Relaxed crystal structures

Li2PtAl (F-43m), relaxed in PBE:
{"group": "F-43m", "cell": {"a": 6.052}, "sites": [["Al", "4a", 0, 0, 0], ["Li", "4b", 0.5, 0.5, 0.5], ["Pt", "4c", 0.25, 0.25, 0.25], ["Li", "4d", 0.75, 0.75, 0.75]]}

LiBa2Pt2 (Immm), relaxed in PBE:
{"group": "Immm", "cell": {"a": 4.585, "b": 5.858, "c": 9.807}, "sites": [["Li", "2a", 0, 0, 0], ["Pt", "4h", 0, 0.2575, 0.5], ["Ba", "4j", 0.5, 0, 0.3096]]}

CsLi2Pt3 (P6/mmm), relaxed in PBE:
{"group": "P6/mmm", "cell": {"a": 5.503, "c": 4.387}, "sites": [["Cs", "1a", 0, 0, 0], ["Li", "2c", "1/3", "2/3", 0], ["Pt", "3g", 0.5, 0, 0.5]]}

CsLi3Pt6 (P-62m), relaxed in PBE:
{"group": "P-62m", "cell": {"a": 4.674, "c": 10.663}, "sites": [["Cs", "1a", 0, 0, 0], ["Li", "3g", 0.6671, 0, 0.5], ["Pt", "6i", 0.3344, 0, 0.3013]]}

RbLi3Pt6 (P-62m), relaxed in PBE:
{"group": "P-62m", "cell": {"a": 4.67, "c": 10.43}, "sites": [["Rb", "1a", 0, 0, 0], ["Li", "3g", 0.6672, 0, 0.5], ["Pt", "6i", 0.3346, 0, 0.2968]]}

CsLi2Pt6 (P-62m), relaxed in PBE:
{"group": "P-62m", "cell": {"a": 4.617, "c": 10.801}, "sites": [["Cs", "1a", 0, 0, 0], ["Li", "2d", "1/3", "2/3", 0.5], ["Pt", "6i", 0.3332, 0, 0.2986]]}

CsLi4Pt8 (P-6m2), relaxed in PBE:
{"group": "P-6m2", "cell": {"a": 5.382, "c": 10.779}, "sites": [["Cs", "1a", 0, 0, 0], ["Li", "1d", "1/3", "2/3", 0.5], ["Li", "3k", 0.8328, 0.1672, 0.5], ["Pt", "2i", "2/3", "1/3", 0.3015], ["Pt", "6n", 0.167, 0.833, 0.3037]]}

CsLi3Pt6 (P-31m), relaxed in PBE:
{"group": "P-31m", "cell": {"a": 4.673, "c": 10.667}, "sites": [["Cs", "1a", 0, 0, 0], ["Li", "1b", 0, 0, 0.5], ["Li", "2d", "1/3", "2/3", 0.5], ["Pt", "6k", 0.3344, 0, 0.3012]]}

Cs2Li5Pt10 (Amm2), relaxed in PBE:
{"group": "Amm2", "cell": {"a": 10.574, "b": 13.572, "c": 4.68}, "sites": [["Cs", "4d", 0, 0.1349, 0.765], ["Li", "2b", 0.5, 0, 0.3023], ["Li", "4e", 0.5, 0.1998, 0.3041], ["Li", "4e", 0.5, 0.4003, 0.3015], ["Pt", "4c", 0.299, 0, -0.0322], ["Pt", "8f", 0.3005, 0.2002, -0.0312], ["Pt", "8f", 0.2997, 0.4002, -0.0334]]}

K2Li5Pt10 (Amm2), relaxed in PBE:
{"group": "Amm2", "cell": {"a": 10.112, "b": 13.557, "c": 4.667}, "sites": [["K", "4d", 0, 0.1321, 0.797], ["Li", "2b", 0.5, 0, 0.3359], ["Li", "4e", 0.5, 0.1998, 0.3386], ["Li", "4e", 0.5, 0.4004, 0.3358], ["Pt", "4c", 0.2892, 0, 0.0012], ["Pt", "8f", 0.2912, 0.2003, 0.0025], ["Pt", "8f", 0.2907, 0.4002, -0.0001]]}
